Relaxed surfaces of Pd4Cu5Ge (P-1)

Miller indices refer to the conventional cell with roughly a = 4.5 Å, b = 5.3 Å, c = 6.2 Å, alpha = 76.1°, beta = 74.3°, gamma = 79.2°. A slab's termination, or an adsorbate's site, needn't be the most stable one. Unless it was free, the lattice is the bulk crystal's, which may come from another functional.

A (02-1) slab with H added as an adsorbate (Cu40Ge8HPd32), relaxed in r2SCAN with the first 40 atoms held:
81
Lattice="8.8263 0 0 0.1216 13.7797 0 0 0 20.9322" pbc="T T F"
Cu 0.565 1.382 5.939
Cu 4.979 1.382 5.939
Cu 0.584 4.152 5.907
Cu 4.997 4.152 5.907
Ge 0.58 12.31 5.92
Ge 4.993 12.31 5.92
Cu 2.806 5.466 6.049
Cu 7.219 5.466 6.049
Cu 0.555 6.774 6.014
Cu 4.968 6.774 6.014
Pd 2.774 8.123 5.984
Pd 7.187 8.123 5.984
Cu 0.541 9.516 6.036
Cu 4.954 9.516 6.036
Pd 2.736 10.953 5.987
Pd 7.149 10.953 5.987
Pd 2.902 13.716 5.998
Pd 7.315 13.716 5.998
Pd 2.808 2.787 6.114
Pd 7.221 2.787 6.114
Pd 1.006 13.604 8.044
Pd 5.419 13.604 8.044
Pd 0.864 2.634 8.146
Pd 5.277 2.634 8.146
Pd 1.104 5.385 8.122
Pd 5.517 5.385 8.122
Cu 3.311 6.813 8.096
Cu 7.724 6.813 8.096
Cu 3.3 9.585 8.071
Cu 7.713 9.585 8.071
Cu 1.059 10.922 8.095
Cu 5.473 10.922 8.095
Cu 3.103 1.2 8.227
Cu 7.516 1.2 8.227
Ge 3.198 4.015 8.174
Ge 7.611 4.015 8.174
Pd 1.099 8.21 8.192
Pd 5.512 8.21 8.192
Cu 3.239 12.241 8.2
Cu 7.652 12.241 8.2
Cu 1.519 1.253 10.236
Cu 5.932 1.254 10.236
Pd 3.658 5.292 10.234
Pd 8.071 5.293 10.231
Ge 1.578 9.506 10.236
Cu 1.656 12.282 10.217
Cu 6.069 12.291 10.209
Cu 3.696 2.574 10.335
Cu 8.113 2.574 10.336
Cu 1.446 6.699 10.349
Cu 5.862 6.689 10.333
Pd 3.644 8.112 10.311
Pd 8.074 8.121 10.316
Ge 5.971 9.481 10.265
Pd 3.887 10.859 10.284
Pd 8.313 10.859 10.277
Cu 1.458 3.908 10.362
Cu 5.872 3.908 10.36
Pd 3.874 13.668 10.383
Pd 8.287 13.666 10.383
Pd 6.388 10.71 12.315
Cu 4.226 3.971 12.39
Cu 8.64 3.984 12.39
Pd 2.003 5.362 12.44
Pd 6.401 5.362 12.443
Cu 4.216 6.714 12.406
Cu 8.62 6.685 12.406
Cu 1.974 8.018 12.442
Cu 6.387 8.023 12.382
Pd 1.977 10.705 12.368
Pd 1.996 13.55 12.429
Pd 6.405 13.56 12.439
Ge 4.194 1.193 12.508
Ge 8.609 1.185 12.505
Pd 2.029 2.537 12.455
Pd 6.451 2.541 12.452
Cu 4.21 9.335 12.519
Cu 4.215 12.117 12.476
Cu 8.619 12.128 12.476
Cu 8.601 9.326 12.576
H 1.325 9.34 13.356

A (02-1) slab with H added as an adsorbate (Cu40Ge8HPd32), relaxed in r2SCAN with the first 40 atoms held:
81
Lattice="8.8263 0 0 0.1216 13.7797 0 0 0 20.9322" pbc="T T F"
Cu 0.565 1.382 5.939
Cu 4.979 1.382 5.939
Cu 0.584 4.152 5.907
Cu 4.997 4.152 5.907
Ge 0.58 12.31 5.92
Ge 4.993 12.31 5.92
Cu 2.806 5.466 6.049
Cu 7.219 5.466 6.049
Cu 0.555 6.774 6.014
Cu 4.968 6.774 6.014
Pd 2.774 8.123 5.984
Pd 7.187 8.123 5.984
Cu 0.541 9.516 6.036
Cu 4.954 9.516 6.036
Pd 2.736 10.953 5.987
Pd 7.149 10.953 5.987
Pd 2.902 13.716 5.998
Pd 7.315 13.716 5.998
Pd 2.808 2.787 6.114
Pd 7.221 2.787 6.114
Pd 1.006 13.604 8.044
Pd 5.419 13.604 8.044
Pd 0.864 2.634 8.146
Pd 5.277 2.634 8.146
Pd 1.104 5.385 8.122
Pd 5.517 5.385 8.122
Cu 3.311 6.813 8.096
Cu 7.724 6.813 8.096
Cu 3.3 9.585 8.071
Cu 7.713 9.585 8.071
Cu 1.059 10.922 8.095
Cu 5.473 10.922 8.095
Cu 3.103 1.2 8.227
Cu 7.516 1.2 8.227
Ge 3.198 4.015 8.174
Ge 7.611 4.015 8.174
Pd 1.099 8.21 8.192
Pd 5.512 8.21 8.192
Cu 3.239 12.241 8.2
Cu 7.652 12.241 8.2
Cu 1.509 1.238 10.241
Cu 5.924 1.262 10.233
Pd 3.654 5.292 10.237
Pd 8.066 5.291 10.238
Cu 1.66 12.311 10.212
Cu 6.059 12.284 10.204
Cu 3.687 2.578 10.331
Cu 8.106 2.575 10.332
Cu 1.442 6.686 10.333
Cu 5.858 6.686 10.335
Pd 3.654 8.112 10.308
Pd 8.063 8.117 10.308
Ge 1.554 9.489 10.254
Ge 5.975 9.492 10.255
Pd 3.881 10.857 10.277
Pd 8.308 10.868 10.29
Cu 1.452 3.918 10.356
Cu 5.867 3.912 10.361
Pd 3.87 13.676 10.396
Pd 8.267 13.667 10.38
Pd 1.949 10.715 12.347
Pd 6.365 10.713 12.316
Pd 2.011 2.539 12.435
Pd 6.432 2.547 12.449
Cu 4.211 3.981 12.392
Cu 8.625 3.983 12.39
Pd 1.982 5.369 12.443
Pd 6.395 5.371 12.447
Cu 4.201 6.717 12.417
Cu 8.615 6.719 12.412
Cu 1.952 8.032 12.371
Cu 6.362 8.029 12.381
Pd 6.371 13.559 12.413
Ge 4.178 1.214 12.512
Ge 8.591 1.193 12.493
Cu 4.177 9.339 12.516
Cu 8.578 9.327 12.526
Cu 4.191 12.102 12.492
Cu 8.609 12.135 12.527
Pd 2.003 13.559 12.519
H 1.331 12.105 13.377

A (02-1) slab with S added as an adsorbate (Cu40Ge8Pd32S), relaxed in r2SCAN with the first 40 atoms held:
81
Lattice="8.8263 0 0 0.1216 13.7797 0 0 0 20.9322" pbc="T T F"
Cu 0.565 1.382 5.939
Cu 4.979 1.382 5.939
Cu 0.584 4.152 5.907
Cu 4.997 4.152 5.907
Ge 0.58 12.31 5.92
Ge 4.993 12.31 5.92
Cu 2.806 5.466 6.049
Cu 7.219 5.466 6.049
Cu 0.555 6.774 6.014
Cu 4.968 6.774 6.014
Pd 2.774 8.123 5.984
Pd 7.187 8.123 5.984
Cu 0.541 9.516 6.036
Cu 4.954 9.516 6.036
Pd 2.736 10.953 5.987
Pd 7.149 10.953 5.987
Pd 2.902 13.716 5.998
Pd 7.315 13.716 5.998
Pd 2.808 2.787 6.114
Pd 7.221 2.787 6.114
Pd 1.006 13.604 8.044
Pd 5.419 13.604 8.044
Pd 0.864 2.634 8.146
Pd 5.277 2.634 8.146
Pd 1.104 5.385 8.122
Pd 5.517 5.385 8.122
Cu 3.311 6.813 8.096
Cu 7.724 6.813 8.096
Cu 3.3 9.585 8.071
Cu 7.713 9.585 8.071
Cu 1.059 10.922 8.095
Cu 5.473 10.922 8.095
Cu 3.103 1.2 8.227
Cu 7.516 1.2 8.227
Ge 3.198 4.015 8.174
Ge 7.611 4.015 8.174
Pd 1.099 8.21 8.192
Pd 5.512 8.21 8.192
Cu 3.239 12.241 8.2
Cu 7.652 12.241 8.2
Cu 1.517 1.254 10.228
Cu 5.931 1.255 10.23
Pd 3.673 5.283 10.237
Pd 8.08 5.297 10.248
Ge 1.572 9.472 10.248
Cu 1.663 12.288 10.2
Cu 6.076 12.309 10.189
Cu 3.691 2.571 10.329
Cu 8.112 2.574 10.331
Cu 5.881 3.9 10.347
Cu 5.884 6.697 10.329
Pd 3.65 8.109 10.322
Pd 8.118 8.111 10.339
Ge 6.009 9.467 10.258
Pd 3.918 10.86 10.278
Pd 8.322 10.856 10.295
Cu 1.462 3.915 10.362
Cu 1.469 6.677 10.35
Pd 3.872 13.673 10.385
Pd 8.289 13.669 10.381
Pd 1.973 10.734 12.297
Pd 6.344 10.764 12.286
Pd 2.012 2.529 12.448
Pd 6.433 2.537 12.448
Cu 4.209 3.938 12.39
Cu 8.633 3.951 12.386
Pd 6.371 5.321 12.423
Cu 4.249 6.703 12.399
Cu 2.097 8.015 12.443
Cu 6.372 8.035 12.372
Pd 1.97 13.563 12.427
Pd 6.386 13.571 12.43
Ge 4.176 1.188 12.51
Ge 8.584 1.185 12.504
Pd 2.021 5.332 12.456
Cu 8.577 6.612 12.48
Cu 4.217 9.369 12.506
Cu 4.182 12.136 12.484
Cu 8.601 12.142 12.49
Cu 8.533 9.484 12.631
S 0.56 7.993 13.987

A (02-1) slab with S added as an adsorbate (Cu40Ge8Pd32S), relaxed in r2SCAN with the first 40 atoms held:
81
Lattice="8.8263 0 0 0.1216 13.7797 0 0 0 20.9322" pbc="T T F"
Cu 0.565 1.382 5.939
Cu 4.979 1.382 5.939
Cu 0.584 4.152 5.907
Cu 4.997 4.152 5.907
Ge 0.58 12.31 5.92
Ge 4.993 12.31 5.92
Cu 2.806 5.466 6.049
Cu 7.219 5.466 6.049
Cu 0.555 6.774 6.014
Cu 4.968 6.774 6.014
Pd 2.774 8.123 5.984
Pd 7.187 8.123 5.984
Cu 0.541 9.516 6.036
Cu 4.954 9.516 6.036
Pd 2.736 10.953 5.987
Pd 7.149 10.953 5.987
Pd 2.902 13.716 5.998
Pd 7.315 13.716 5.998
Pd 2.808 2.787 6.114
Pd 7.221 2.787 6.114
Pd 1.006 13.604 8.044
Pd 5.419 13.604 8.044
Pd 0.864 2.634 8.146
Pd 5.277 2.634 8.146
Pd 1.104 5.385 8.122
Pd 5.517 5.385 8.122
Cu 3.311 6.813 8.096
Cu 7.724 6.813 8.096
Cu 3.3 9.585 8.071
Cu 7.713 9.585 8.071
Cu 1.059 10.922 8.095
Cu 5.473 10.922 8.095
Cu 3.103 1.2 8.227
Cu 7.516 1.2 8.227
Ge 3.198 4.015 8.174
Ge 7.611 4.015 8.174
Pd 1.099 8.21 8.192
Pd 5.512 8.21 8.192
Cu 3.239 12.241 8.2
Cu 7.652 12.241 8.2
Cu 1.522 1.236 10.241
Cu 5.927 1.276 10.226
Pd 3.666 5.285 10.236
Pd 8.064 5.287 10.222
Cu 6.063 12.229 10.216
Cu 1.658 12.326 10.233
Cu 3.684 2.573 10.323
Cu 8.115 2.587 10.322
Cu 1.45 6.679 10.336
Cu 5.867 6.681 10.327
Pd 3.666 8.103 10.302
Pd 8.073 8.111 10.31
Ge 1.573 9.486 10.27
Ge 5.984 9.519 10.301
Pd 3.833 10.842 10.297
Pd 8.342 10.871 10.281
Cu 1.46 3.917 10.352
Cu 5.871 3.901 10.358
Pd 3.902 13.661 10.389
Pd 8.256 13.69 10.355
Pd 6.49 2.535 12.449
Pd 2.021 2.561 12.448
Cu 4.247 3.951 12.388
Cu 8.652 3.987 12.389
Pd 6.409 5.343 12.441
Cu 8.649 6.62 12.39
Cu 4.23 6.702 12.411
Cu 2.018 7.978 12.375
Cu 6.368 7.981 12.373
Pd 1.919 10.703 12.398
Pd 6.501 10.692 12.419
Pd 6.301 13.58 12.391
Ge 4.18 1.245 12.513
Ge 8.658 1.21 12.465
Pd 2.029 5.344 12.45
Cu 4.227 9.352 12.501
Cu 4.242 12.023 12.479
Cu 8.61 12.372 12.486
Pd 2.114 13.582 12.47
Cu 8.598 9.076 12.617
S 8.803 10.781 13.93

A (02-1) slab with S added as an adsorbate (Cu40Ge8Pd32S), relaxed in r2SCAN with the first 40 atoms held:
81
Lattice="8.8263 0 0 0.1216 13.7797 0 0 0 20.9322" pbc="T T F"
Cu 0.565 1.382 5.939
Cu 4.979 1.382 5.939
Cu 0.584 4.152 5.907
Cu 4.997 4.152 5.907
Ge 0.58 12.31 5.92
Ge 4.993 12.31 5.92
Cu 2.806 5.466 6.049
Cu 7.219 5.466 6.049
Cu 0.555 6.774 6.014
Cu 4.968 6.774 6.014
Pd 2.774 8.123 5.984
Pd 7.187 8.123 5.984
Cu 0.541 9.516 6.036
Cu 4.954 9.516 6.036
Pd 2.736 10.953 5.987
Pd 7.149 10.953 5.987
Pd 2.902 13.716 5.998
Pd 7.315 13.716 5.998
Pd 2.808 2.787 6.114
Pd 7.221 2.787 6.114
Pd 1.006 13.604 8.044
Pd 5.419 13.604 8.044
Pd 0.864 2.634 8.146
Pd 5.277 2.634 8.146
Pd 1.104 5.385 8.122
Pd 5.517 5.385 8.122
Cu 3.311 6.813 8.096
Cu 7.724 6.813 8.096
Cu 3.3 9.585 8.071
Cu 7.713 9.585 8.071
Cu 1.059 10.922 8.095
Cu 5.473 10.922 8.095
Cu 3.103 1.2 8.227
Cu 7.516 1.2 8.227
Ge 3.198 4.015 8.174
Ge 7.611 4.015 8.174
Pd 1.099 8.21 8.192
Pd 5.512 8.21 8.192
Cu 3.239 12.241 8.2
Cu 7.652 12.241 8.2
Cu 1.504 1.234 10.219
Cu 5.922 1.278 10.244
Pd 3.656 5.278 10.244
Pd 8.024 5.303 10.24
Ge 1.551 9.497 10.246
Cu 1.642 12.304 10.199
Cu 6.06 12.294 10.196
Cu 3.653 2.559 10.306
Cu 5.845 6.692 10.343
Pd 3.641 8.129 10.291
Pd 8.08 8.11 10.317
Ge 5.977 9.489 10.254
Pd 3.882 10.871 10.27
Pd 8.3 10.866 10.284
Cu 8.13 2.583 10.354
Cu 5.855 3.902 10.393
Cu 1.441 3.96 10.388
Cu 1.445 6.642 10.368
Pd 3.87 13.657 10.369
Pd 8.262 13.671 10.374
Pd 1.919 10.73 12.31
Pd 6.366 10.736 12.315
Pd 1.855 2.51 12.432
Cu 4.174 3.702 12.415
Cu 8.621 4.096 12.392
Cu 8.61 6.69 12.403
Cu 4.155 6.956 12.445
Cu 1.897 8.071 12.356
Cu 6.384 8.074 12.364
Pd 2.001 13.542 12.439
Pd 6.345 13.568 12.427
Ge 8.567 1.086 12.541
Ge 4.129 1.171 12.482
Pd 6.545 2.534 12.463
Pd 6.306 5.387 12.522
Cu 8.565 9.37 12.532
Cu 4.156 9.455 12.501
Cu 4.179 12.103 12.489
Cu 8.589 12.143 12.487
Pd 2.061 5.375 12.572
S 4.246 5.329 13.878
